Relaxed structures from a DFT study of a Si vacancy near the interface of SiO2 on Si(001) under 1.5% biaxial compression

They can include metastable forms and reference structures, such as a clean host or a free molecule. Learned potentials proposed many of the starting structures, and made any amorphous part.

A periodic cell (H6O69Si132, charge +2), relaxed in r2SCAN:
207
Lattice="10.7253 0 0 0 10.7253 0 0.5164 0.1638 30.357" pbc="T T T"
O 8.186 2.609 0.242
O 2.76 8.012 0.156
Si 4.299 4.005 0.633
Si 1.611 6.934 0.619
Si 3.862 9.141 0.621
Si 1.228 1.235 0.695
Si 8.967 8.909 0.742
Si 7.118 1.488 0.793
Si 9.3 3.673 0.816
Si 7.304 7.2 0.766
Si 2.742 5.264 1.888
Si 8.183 5.379 1.978
Si 0.062 8.033 1.987
Si 5.469 8.028 1.965
Si 2.753 10.714 1.973
Si 5.556 2.676 2.075
Si 8.153 10.618 2.13
Si 10.746 2.519 2.206
Si 4.138 6.59 3.295
Si 4.137 1.299 3.356
Si 1.447 3.955 3.37
Si 6.866 4.035 3.421
Si 9.55 6.626 3.407
Si 1.42 9.363 3.369
Si 6.717 9.346 3.45
Si 9.469 1.175 3.556
Si 2.788 7.958 4.679
Si 8.132 7.965 4.746
Si 2.794 2.619 4.751
Si 8.142 2.621 4.806
Si 0.134 5.281 4.79
Si 5.457 5.308 4.773
Si 5.419 10.692 4.813
Si 0.127 10.603 4.872
Si 4.135 3.943 6.146
Si 1.482 6.636 6.126
Si 4.091 9.287 6.124
Si 1.47 1.27 6.161
Si 6.794 1.287 6.168
Si 9.516 3.929 6.159
Si 6.812 6.628 6.151
Si 9.469 9.264 6.178
Si 5.464 2.604 7.545
Si 10.841 2.585 7.542
Si 2.798 5.288 7.522
Si 8.154 5.259 7.516
Si 10.837 7.93 7.523
Si 5.45 7.963 7.512
Si 2.778 10.624 7.528
Si 8.137 10.644 7.53
Si 4.14 1.226 8.89
Si 9.488 1.245 8.917
Si 1.468 3.921 8.895
Si 6.823 3.927 8.916
Si 4.13 6.621 8.917
Si 9.516 6.571 8.89
Si 1.432 9.286 8.904
Si 6.792 9.292 8.891
Si 8.152 7.918 10.218
Si 2.825 2.58 10.256
Si 8.141 2.569 10.309
Si 10.847 5.23 10.28
Si 5.485 5.272 10.282
Si 2.769 7.955 10.296
Si 5.443 10.603 10.284
Si 10.825 10.617 10.29
Si 1.497 1.23 11.616
Si 6.832 6.619 11.644
Si 9.46 9.236 11.612
Si 6.772 1.204 11.659
Si 4.165 3.91 11.652
Si 9.506 3.911 11.674
Si 1.458 6.568 11.658
Si 4.106 9.282 11.699
Si 10.907 2.56 12.978
Si 2.86 5.267 13.035
Si 8.149 5.273 13.036
Si 5.489 7.932 13.036
Si 10.766 7.864 12.993
Si 8.076 10.513 12.984
Si 5.444 2.542 13.059
Si 2.775 10.642 13.086
Si 9.54 1.105 14.168
Si 1.395 9.178 14.318
Si 1.511 3.925 14.369
Si 6.882 3.858 14.385
Si 4.093 1.263 14.518
Si 4.265 6.555 14.469
Si 9.423 6.622 14.48
Si 6.733 9.264 14.491
Si 8.338 2.483 15.547
Si 10.695 10.441 15.633
Si 10.836 5.211 15.721
Si 2.885 7.972 15.685
Si 5.387 4.913 15.834
Si 3.002 2.876 15.867
Si 7.977 7.843 15.917
Si 5.457 10.689 15.89
O 4.205 3.911 16.311
O 0.992 0.717 16.439
Si 9.899 3.501 16.944
Si 1.494 6.623 16.867
Si 7.135 1.201 17.022
Si 3.942 9.41 17.153
Si 9.115 9.534 17.168
O 2.334 2.591 17.352
Si 0.832 1.95 17.479
O 6.093 5.138 17.495
O 8.15 10.784 17.666
Si 6.881 6.823 17.774
H 2.97 10.282 17.864
O 6.646 2.395 18.078
H 9.325 3.928 18.229
O 1.123 7.218 18.316
O 9.768 8.851 18.504
Si 6.362 3.835 18.735
Si 5.294 8.345 18.694
O 0.382 1.302 18.877
Si 10.593 7.664 19.247
O 9.669 6.343 19.426
O 5.976 9.677 19.393
O 7.629 4.484 19.501
O 5.138 3.687 19.749
Si 8.092 6.053 19.654
O 4.676 7.427 19.898
O 4.738 1.132 20.406
Si 10.679 1.405 20.436
O 0.465 8.216 20.621
O 9.077 1.263 20.699
Si 5.517 10.483 20.748
Si 4.547 2.671 20.911
O 0.415 2.854 20.937
O 3 3.03 21.043
O 7.72 6.568 21.125
O 0.666 0.133 21.153
Si 4.453 7.827 21.474
O 6.837 0.127 21.573
O 4.586 9.444 21.578
Si 10.781 9.428 21.622
O 9.156 9.523 21.555
O 1.496 5.111 21.716
Si 8.418 0.227 21.779
Si 1.631 3.482 21.791
O 2.975 7.359 21.871
O 5.318 2.85 22.315
O 5.54 7.084 22.408
Si 6.986 6.377 22.569
Si 2.288 6.143 22.679
O 6.899 4.805 22.913
O 0.583 9.124 23.086
O 8.714 0.662 23.296
O 1.48 2.861 23.262
O 3.449 5.255 23.367
Si 6.126 3.528 23.55
O 7.812 7.123 23.724
O 1.363 6.744 23.842
H 1.894 3.237 24.047
O 7.099 2.448 24.23
Si 0.718 8.139 24.348
Si 7.935 1.126 24.634
O 5.179 4.037 24.759
Si 3.868 4.96 24.899
O 10.029 7.763 24.976
Si 8.544 7.215 25.166
O 6.963 10.655 25.167
O 1.612 8.905 25.422
O 2.649 4.095 25.534
O 9.064 1.458 25.73
O 4.112 6.347 25.667
O 8.552 5.747 25.859
O 5.278 8.708 26.025
O 7.816 8.293 26.111
Si 6.709 9.455 26.237
O 0.687 2.586 26.397
H 3.015 10.591 26.653
Si 4.458 7.502 26.751
Si 2.198 9.392 26.846
Si 9.92 2.16 26.894
Si 1.945 3.479 26.859
O 9.172 3.538 27.299
Si 8.796 5.11 27.331
O 3.118 8.151 27.378
O 3.005 2.54 27.627
O 5.115 4.136 27.725
O 6.791 10.062 27.731
O 1.552 4.705 27.824
O 5.326 6.791 27.92
O 0.992 9.722 27.873
O 10.074 1.097 28.111
O 5.279 1.439 28.052
O 9.983 5.959 28.055
O 7.454 5.249 28.199
Si 4.438 2.781 28.321
Si 5.882 5.377 28.462
Si 6.014 0.22 28.823
Si 0.548 5.411 28.868
Si 10.766 10.562 28.869
O 9.678 9.547 29.524
O 1.354 6.579 29.63
O 4.953 10.009 29.619
H 7.535 7.141 29.692
O 7.064 0.857 29.857
O 4.3 3.037 29.917
O 10.751 4.311 29.928
H 2.275 2.38 30.108
O 5.625 5.269 30.068
O 0.868 0.342 30.164

A periodic cell (H6O69Si132, charge +1, net moment 1 μB), relaxed in r2SCAN:
207
Lattice="10.7253 0 0 0 10.7253 0 0.5164 0.1638 30.357" pbc="T T T"
O 8.21 2.631 0.24
O 2.787 8.034 0.15
Si 4.344 4.023 0.622
Si 1.636 6.957 0.613
Si 3.897 9.156 0.616
Si 1.262 1.263 0.711
Si 7.147 1.5 0.786
Si 9.323 3.695 0.819
Si 7.335 7.222 0.779
Si 8.998 8.932 0.762
Si 2.773 5.282 1.869
Si 2.794 0.012 1.97
Si 8.215 5.401 1.987
Si 5.495 8.049 1.972
Si 0.097 8.055 1.991
Si 5.594 2.699 2.071
Si 8.179 10.643 2.138
Si 0.043 2.545 2.212
Si 4.159 6.608 3.296
Si 4.17 1.328 3.357
Si 1.476 3.985 3.367
Si 6.896 4.057 3.428
Si 9.581 6.653 3.413
Si 1.452 9.391 3.37
Si 6.741 9.374 3.457
Si 9.491 1.204 3.567
Si 2.823 2.65 4.749
Si 2.815 7.984 4.681
Si 8.162 7.995 4.749
Si 8.168 2.65 4.818
Si 0.168 5.311 4.793
Si 5.482 5.33 4.773
Si 5.447 10.722 4.819
Si 0.158 10.633 4.871
Si 1.508 6.669 6.137
Si 6.834 6.66 6.147
Si 4.115 9.317 6.128
Si 1.497 1.302 6.16
Si 6.817 1.318 6.182
Si 4.16 3.969 6.156
Si 9.543 3.965 6.164
Si 9.499 9.296 6.182
Si 0.146 2.622 7.543
Si 2.832 5.326 7.531
Si 8.179 5.3 7.516
Si 0.137 7.966 7.537
Si 5.478 7.996 7.513
Si 2.8 10.656 7.53
Si 8.167 10.676 7.537
Si 5.481 2.628 7.564
Si 4.149 1.246 8.913
Si 9.525 1.278 8.918
Si 1.495 3.96 8.895
Si 6.844 3.971 8.911
Si 9.527 6.616 8.902
Si 4.166 6.66 8.93
Si 1.462 9.323 8.916
Si 6.818 9.325 8.896
Si 8.164 7.965 10.243
Si 2.834 2.62 10.268
Si 8.17 2.619 10.298
Si 5.523 5.311 10.299
Si 10.874 5.282 10.275
Si 2.807 7.997 10.312
Si 5.458 10.615 10.303
Si 10.855 10.656 10.306
Si 6.81 1.245 11.629
Si 1.518 1.27 11.642
Si 4.178 3.958 11.649
Si 9.485 9.283 11.627
Si 9.551 3.938 11.66
Si 1.485 6.61 11.66
Si 6.864 6.646 11.681
Si 4.153 9.279 11.754
Si 10.9 2.597 13.013
Si 2.866 5.3 13.042
Si 10.799 7.915 12.994
Si 8.084 10.576 12.989
Si 5.478 2.594 13.051
Si 8.24 5.34 13.067
Si 5.501 7.887 13.138
Si 2.836 10.708 13.096
Si 9.486 1.196 14.219
Si 7.025 3.809 14.267
Si 1.435 9.257 14.28
Si 1.518 3.951 14.377
Si 4.172 1.328 14.544
Si 9.536 6.651 14.534
Si 6.772 9.307 14.485
Si 4.261 6.456 14.571
Si 10.763 10.546 15.634
Si 8.31 2.569 15.736
Si 2.834 8.017 15.659
Si 3.084 2.971 15.84
Si 10.985 5.309 15.796
Si 8.115 7.986 15.869
Si 5.507 10.705 15.907
O 1.1 0.85 16.336
Si 4.324 4.837 16.532
Si 10 3.594 16.98
Si 1.858 6.477 17.08
Si 3.94 9.441 17.109
Si 7.158 1.131 17.166
Si 9.271 9.564 17.151
O 2.448 2.638 17.363
Si 0.932 2.022 17.45
O 5.548 4.389 17.527
O 3.181 5.571 17.468
Si 6.95 7.164 17.705
O 8.247 10.738 17.701
H 2.972 10.361 17.767
H 9.505 3.935 18.323
O 6.648 2.104 18.38
O 9.969 8.831 18.43
O 1.245 7.07 18.459
Si 5.334 8.483 18.68
O 0.445 1.316 18.816
Si 6.233 3.621 18.806
Si 10.633 7.565 19.213
O 7.532 4.482 19.267
O 9.608 6.306 19.269
O 5.874 9.846 19.438
Si 8.009 6.036 19.475
O 4.761 7.494 19.86
O 5.223 3.526 20.048
Si 10.701 1.367 20.368
O 9.097 1.243 20.639
O 4.539 1.049 20.706
O 11.065 8.097 20.669
O 0.425 2.798 20.932
Si 5.477 10.482 20.88
O 7.715 6.44 21.019
O 0.654 10.776 21.039
Si 4.499 2.6 21.167
O 2.979 3.062 21.254
Si 4.515 7.744 21.451
O 6.831 0.214 21.609
Si 10.735 9.387 21.588
O 9.114 9.549 21.607
O 1.413 5.111 21.746
O 4.709 9.332 21.728
Si 8.418 0.281 21.77
O 3.014 7.286 21.797
Si 1.546 3.484 21.861
O 5.547 6.894 22.358
Si 7.026 6.246 22.473
O 5.238 2.737 22.595
Si 2.278 6.135 22.652
O 6.97 4.677 22.865
O 0.594 9.166 23.055
O 8.725 0.795 23.268
O 1.272 2.923 23.344
O 3.406 5.225 23.375
O 7.838 7.024 23.632
Si 6.157 3.524 23.665
O 1.397 6.796 23.82
H 1.774 3.249 24.099
Si 0.715 8.173 24.309
O 7.115 2.484 24.43
Si 7.984 1.144 24.66
O 5.262 4.212 24.827
Si 3.869 5.011 24.903
O 10.01 7.784 24.901
Si 8.547 7.176 25.077
O 7.038 10.631 25.149
O 1.572 8.93 25.424
O 2.704 4.089 25.568
O 4.029 6.423 25.649
O 9.143 1.413 25.749
O 8.61 5.722 25.804
O 7.779 8.221 26.036
O 5.273 8.749 26.032
Si 6.737 9.437 26.21
O 0.723 2.605 26.439
H 2.989 10.636 26.605
Si 4.437 7.544 26.742
Si 2.183 9.435 26.826
Si 9.952 2.17 26.91
Si 1.994 3.486 26.889
O 9.172 3.54 27.285
Si 8.822 5.12 27.291
O 3.117 8.216 27.385
O 3.044 2.533 27.657
O 5.157 4.127 27.722
O 6.849 10.046 27.711
O 1.611 4.715 27.857
O 5.302 6.792 27.892
O 0.994 9.768 27.872
O 5.328 1.428 28.042
O 10.021 5.954 28.019
O 7.474 5.307 28.144
O 10.092 1.142 28.159
Si 4.489 2.771 28.324
Si 5.902 5.394 28.432
Si 6.072 0.208 28.806
Si 0.574 5.429 28.864
Si 10.789 10.596 28.891
O 9.706 9.577 29.546
O 1.359 6.611 29.629
O 5.012 10.002 29.61
H 7.571 7.158 29.703
O 7.113 0.859 29.844
O 4.366 3.029 29.921
O 10.766 4.337 29.927
O 5.662 5.284 30.043
H 2.31 2.417 30.131
O 0.912 0.364 30.176

A periodic cell (H6O69Si132, charge -1, net moment 1 μB), relaxed in r2SCAN:
207
Lattice="10.7253 0 0 0 10.7253 0 0.5164 0.1638 30.357" pbc="T T T"
O 2.771 8.048 0.135
O 8.186 2.643 0.236
Si 4.357 4.025 0.63
Si 1.622 6.969 0.617
Si 3.886 9.165 0.615
Si 1.265 1.293 0.722
Si 7.136 1.504 0.8
Si 9.295 3.71 0.826
Si 7.333 7.245 0.792
Si 9.003 8.952 0.785
Si 2.769 5.29 1.86
Si 2.788 0.027 1.974
Si 8.202 5.418 2.002
Si 0.097 8.067 2.009
Si 5.482 8.067 1.977
Si 5.592 2.709 2.091
Si 10.744 2.558 2.214
Si 8.172 10.661 2.156
Si 4.145 6.626 3.303
Si 4.158 1.344 3.374
Si 1.462 4 3.366
Si 9.569 6.67 3.43
Si 1.446 9.413 3.388
Si 6.886 4.076 3.452
Si 6.726 9.393 3.469
Si 9.477 1.227 3.589
Si 2.805 8.004 4.698
Si 2.807 2.671 4.758
Si 8.157 2.673 4.844
Si 0.159 5.325 4.804
Si 5.464 5.354 4.789
Si 8.148 8.015 4.763
Si 5.437 10.742 4.836
Si 0.148 10.656 4.888
Si 1.483 1.332 6.181
Si 6.802 1.339 6.207
Si 4.138 3.995 6.171
Si 9.533 3.99 6.191
Si 1.493 6.689 6.152
Si 6.817 6.687 6.167
Si 4.104 9.342 6.15
Si 9.481 9.321 6.198
Si 8.161 5.327 7.536
Si 5.466 8.026 7.54
Si 10.841 7.985 7.547
Si 2.792 10.691 7.549
Si 0.134 2.647 7.571
Si 5.465 2.662 7.577
Si 2.81 5.347 7.554
Si 8.153 10.696 7.562
Si 4.134 1.297 8.936
Si 9.503 1.308 8.945
Si 1.467 3.998 8.936
Si 6.828 3.997 8.938
Si 9.503 6.648 8.927
Si 4.152 6.68 8.95
Si 1.442 9.35 8.918
Si 6.795 9.358 8.936
Si 8.153 2.644 10.324
Si 2.829 2.671 10.306
Si 5.509 5.34 10.326
Si 10.823 5.302 10.313
Si 2.782 8.025 10.308
Si 8.135 7.981 10.279
Si 5.454 10.685 10.329
Si 10.841 10.676 10.312
Si 1.496 1.303 11.647
Si 9.461 9.316 11.644
Si 6.772 1.323 11.697
Si 4.186 3.993 11.708
Si 9.472 3.995 11.723
Si 1.454 6.645 11.663
Si 6.857 6.648 11.738
Si 4.129 9.332 11.727
Si 10.867 2.624 12.993
Si 2.862 5.377 13.045
Si 10.755 7.926 13.002
Si 8.085 10.63 13
Si 5.537 2.714 13.148
Si 5.463 7.949 13.096
Si 2.815 10.733 13.087
Si 8.108 5.266 13.188
Si 9.436 1.291 14.262
Si 1.509 3.993 14.324
Si 1.365 9.317 14.261
Si 4.187 1.354 14.509
Si 9.492 6.633 14.528
Si 6.761 9.324 14.458
Si 4.179 6.635 14.566
Si 6.657 4.129 14.697
Si 10.704 10.591 15.576
Si 8.213 2.644 15.696
Si 2.741 8.127 15.661
Si 3.063 2.993 15.762
Si 0.276 5.311 15.777
Si 8.031 7.936 15.864
Si 5.511 10.727 15.889
O 1.061 0.792 16.402
Si 4.947 5.398 16.595
Si 9.965 3.592 16.932
Si 1.961 6.433 17.022
Si 7.197 1.115 17.147
Si 3.906 9.519 17.103
Si 9.254 9.511 17.063
O 2.428 2.695 17.278
O 3.379 5.637 17.305
Si 0.916 2.054 17.408
Si 6.638 6.923 17.491
O 5.339 4.072 17.57
O 8.261 10.687 17.674
H 3.021 10.476 17.82
H 9.57 3.961 18.303
O 10.054 8.796 18.31
O 1.244 6.891 18.431
O 6.663 1.955 18.457
Si 5.268 8.423 18.613
O 0.505 1.435 18.85
Si 6.186 3.471 18.804
O 9.465 6.319 19.094
Si 10.609 7.473 19.08
O 7.475 4.398 19.184
Si 7.875 5.98 19.312
O 5.916 9.7 19.453
O 4.628 7.447 19.792
O 5.281 3.403 20.143
Si 10.705 1.293 20.358
O 9.097 1.137 20.613
O 10.996 7.962 20.578
O 4.542 0.925 20.733
O 7.641 6.372 20.897
Si 5.49 10.357 20.869
O 0.645 10.642 20.923
O 0.388 2.64 21.128
Si 4.501 2.474 21.197
O 2.974 2.94 21.263
Si 4.448 7.653 21.387
Si 10.732 9.263 21.491
O 9.119 9.452 21.616
O 6.833 10.823 21.626
O 4.695 9.223 21.725
Si 8.423 0.186 21.75
O 1.4 4.974 21.818
O 2.954 7.197 21.792
Si 1.57 3.349 21.942
O 5.48 6.766 22.264
Si 6.973 6.154 22.35
O 5.188 2.615 22.664
Si 2.26 6.041 22.669
O 6.936 4.584 22.766
O 0.657 9.048 22.943
O 8.736 0.725 23.247
O 3.417 5.165 23.392
O 1.406 2.811 23.454
O 7.754 6.93 23.549
Si 6.156 3.462 23.635
O 1.388 6.705 23.853
H 1.922 3.197 24.168
Si 0.683 8.105 24.236
O 7.159 2.463 24.405
Si 8.017 1.118 24.633
O 9.933 7.761 24.741
O 5.309 4.189 24.819
Si 3.916 4.988 24.908
Si 8.486 7.132 24.973
O 7.056 10.63 25.164
O 1.465 8.881 25.398
O 2.761 4.092 25.624
O 4.091 6.42 25.617
O 9.191 1.403 25.708
O 8.601 5.703 25.749
O 7.737 8.18 25.954
O 5.256 8.774 26.061
Si 6.742 9.425 26.205
O 0.74 2.629 26.466
H 2.936 10.587 26.509
Si 4.431 7.54 26.732
Si 2.127 9.396 26.773
Si 9.96 2.172 26.89
Si 2.022 3.488 26.928
O 9.148 3.531 27.243
Si 8.821 5.118 27.243
O 3.071 8.181 27.326
O 3.061 2.514 27.684
O 5.175 4.114 27.718
O 6.878 10.018 27.714
O 0.972 9.762 27.845
O 1.643 4.711 27.905
O 5.276 6.786 27.897
O 5.356 1.411 28.027
O 10.042 5.937 27.952
O 10.081 1.142 28.138
O 7.477 5.335 28.103
Si 4.519 2.754 28.331
Si 5.908 5.394 28.426
Si 6.09 0.188 28.806
Si 0.564 5.437 28.863
Si 10.798 10.611 28.882
O 1.323 6.632 29.632
O 9.726 9.606 29.567
O 5.013 9.991 29.595
H 7.577 7.178 29.713
O 7.114 0.849 29.852
O 4.412 3.012 29.924
O 10.717 4.357 29.913
O 5.683 5.275 30.034
O 0.966 0.411 30.115
H 2.325 2.484 30.187

A periodic cell (H6O69Si132, charge -1, net moment 1 μB), relaxed in r2SCAN:
207
Lattice="10.7253 0 0 0 10.7253 0 0.5164 0.1638 30.357" pbc="T T T"
O 2.79 8.06 0.125
O 8.208 2.655 0.225
Si 4.374 4.034 0.621
Si 1.642 6.981 0.606
Si 3.904 9.178 0.605
Si 1.284 1.303 0.716
Si 7.159 1.515 0.786
Si 9.317 3.72 0.819
Si 7.35 7.25 0.777
Si 9.019 8.953 0.775
Si 2.788 5.301 1.845
Si 2.811 0.039 1.962
Si 8.226 5.429 1.987
Si 0.118 8.077 1.997
Si 5.504 8.08 1.959
Si 5.615 2.72 2.077
Si 8.195 10.67 2.139
Si 0.046 2.574 2.203
Si 4.169 6.638 3.278
Si 4.183 1.354 3.359
Si 1.488 4.014 3.355
Si 6.913 4.086 3.431
Si 9.593 6.679 3.416
Si 1.47 9.423 3.371
Si 6.749 9.403 3.451
Si 9.503 1.236 3.568
Si 2.834 2.684 4.741
Si 2.833 8.013 4.674
Si 8.172 8.027 4.744
Si 5.462 0.027 4.818
Si 8.185 2.683 4.82
Si 0.185 5.338 4.79
Si 5.493 5.37 4.757
Si 0.174 10.668 4.866
Si 4.175 4.014 6.138
Si 1.525 6.701 6.131
Si 6.841 6.696 6.142
Si 4.13 9.349 6.127
Si 1.508 1.341 6.158
Si 6.83 1.354 6.182
Si 9.559 3.998 6.168
Si 9.509 9.334 6.174
Si 0.16 2.655 7.547
Si 5.499 2.685 7.545
Si 8.188 5.337 7.508
Si 2.85 5.357 7.523
Si 0.149 8.002 7.519
Si 5.493 8.034 7.515
Si 2.817 10.698 7.521
Si 8.183 10.714 7.533
Si 4.163 1.316 8.886
Si 9.53 1.317 8.928
Si 1.511 4.001 8.894
Si 6.867 4.005 8.918
Si 4.18 6.692 8.929
Si 9.539 6.656 8.886
Si 1.467 9.364 8.899
Si 6.83 9.373 8.897
Si 8.185 8.005 10.23
Si 2.848 2.657 10.27
Si 8.193 2.657 10.315
Si 5.544 5.349 10.298
Si 10.878 5.316 10.256
Si 2.803 8.037 10.286
Si 5.483 10.713 10.268
Si 10.865 10.688 10.301
Si 1.514 1.308 11.647
Si 4.194 3.992 11.648
Si 1.471 6.652 11.641
Si 9.494 9.321 11.636
Si 6.799 1.319 11.664
Si 9.566 4.004 11.677
Si 6.902 6.691 11.672
Si 4.15 9.381 11.662
Si 10.928 2.65 13.022
Si 2.908 5.395 12.996
Si 10.789 7.934 13.011
Si 5.479 7.997 12.992
Si 8.106 10.629 12.985
Si 5.526 2.697 13.084
Si 8.224 5.327 13.078
Si 2.816 10.709 13.079
Si 9.472 1.277 14.244
Si 1.592 4.031 14.348
Si 1.442 9.241 14.32
Si 4.39 6.536 14.417
Si 6.768 9.307 14.425
Si 4.173 1.338 14.47
Si 6.773 4.152 14.452
Si 9.521 6.654 14.555
Si 8.209 2.681 15.645
Si 2.913 7.953 15.623
Si 10.689 10.523 15.594
Si 3.128 2.968 15.815
Si 0.318 5.316 15.805
Si 5.502 10.718 15.832
Si 7.955 7.887 15.891
O 4.418 3.911 16.226
O 1.005 0.757 16.432
Si 9.949 3.602 16.917
Si 7.097 1.209 17.084
Si 1.962 6.447 17.12
Si 3.936 9.467 17.057
Si 9.125 9.545 17.092
O 2.395 2.65 17.278
Si 0.875 2.037 17.41
Si 4.774 5.011 17.409
Si 6.543 6.806 17.516
O 8.169 10.788 17.636
H 2.958 10.386 17.7
O 3.272 5.64 17.755
O 6.453 2.103 18.317
H 9.519 3.978 18.277
O 1.139 7.094 18.379
O 9.862 8.885 18.411
Si 5.244 8.399 18.631
O 0.471 1.444 18.864
Si 6.045 3.583 18.906
O 9.42 6.347 19.104
Si 10.503 7.559 19.102
O 7.436 4.386 19.272
Si 7.841 5.976 19.357
O 5.902 9.662 19.487
O 4.576 7.438 19.809
O 5.27 3.36 20.314
Si 10.673 1.292 20.368
O 9.065 1.116 20.613
O 10.937 7.986 20.606
O 4.525 0.872 20.808
O 7.634 6.372 20.946
Si 5.486 10.31 20.913
O 0.63 10.655 20.945
O 11.069 2.638 21.145
Si 4.469 2.403 21.326
O 2.934 2.846 21.38
Si 4.416 7.617 21.407
Si 10.731 9.282 21.538
O 9.125 9.473 21.724
O 6.826 10.792 21.66
Si 8.411 0.2 21.789
O 1.397 4.952 21.793
O 2.914 7.19 21.808
O 4.708 9.171 21.774
Si 1.518 3.33 21.982
O 5.425 6.68 22.252
Si 6.929 6.107 22.375
Si 2.228 6.019 22.671
O 5.152 2.541 22.794
O 6.911 4.53 22.772
O 0.715 9.055 22.961
O 8.712 0.814 23.255
O 3.385 5.152 23.401
O 1.283 2.86 23.507
O 7.652 6.897 23.595
Si 6.138 3.447 23.699
O 1.333 6.666 23.847
H 1.833 3.22 24.21
Si 0.657 8.08 24.233
O 7.142 2.482 24.51
O 9.873 7.774 24.645
Si 8.017 1.137 24.67
O 5.305 4.239 24.846
Si 3.894 5.005 24.918
Si 8.458 7.12 24.973
O 7.08 10.617 25.162
O 1.407 8.794 25.449
O 2.756 4.087 25.629
O 4.044 6.445 25.616
O 9.204 1.395 25.735
O 8.629 5.698 25.746
O 7.746 8.167 25.983
O 5.268 8.774 26.046
Si 6.754 9.419 26.209
H 2.903 10.578 26.407
O 0.747 2.628 26.489
Si 4.431 7.555 26.728
Si 2.118 9.394 26.763
Si 9.967 2.176 26.913
Si 2.031 3.487 26.941
Si 8.836 5.124 27.245
O 9.156 3.537 27.256
O 3.093 8.219 27.343
O 3.076 2.514 27.687
O 5.187 4.12 27.712
O 6.888 10.019 27.712
O 1.664 4.721 27.908
O 10.058 5.945 27.948
O 5.281 6.789 27.879
O 1.001 9.801 27.855
O 5.376 1.421 28.014
O 7.488 5.351 28.093
O 10.086 1.156 28.167
Si 4.536 2.759 28.327
Si 5.918 5.402 28.416
Si 6.106 0.2 28.799
Si 0.582 5.449 28.86
Si 10.808 10.621 28.896
O 1.338 6.651 29.621
O 9.739 9.597 29.554
O 5.025 10.009 29.585
H 7.597 7.187 29.697
O 7.135 0.862 29.838
O 4.43 3.016 29.92
O 10.74 4.367 29.907
O 5.695 5.286 30.023
O 0.958 0.408 30.147
H 2.334 2.473 30.152
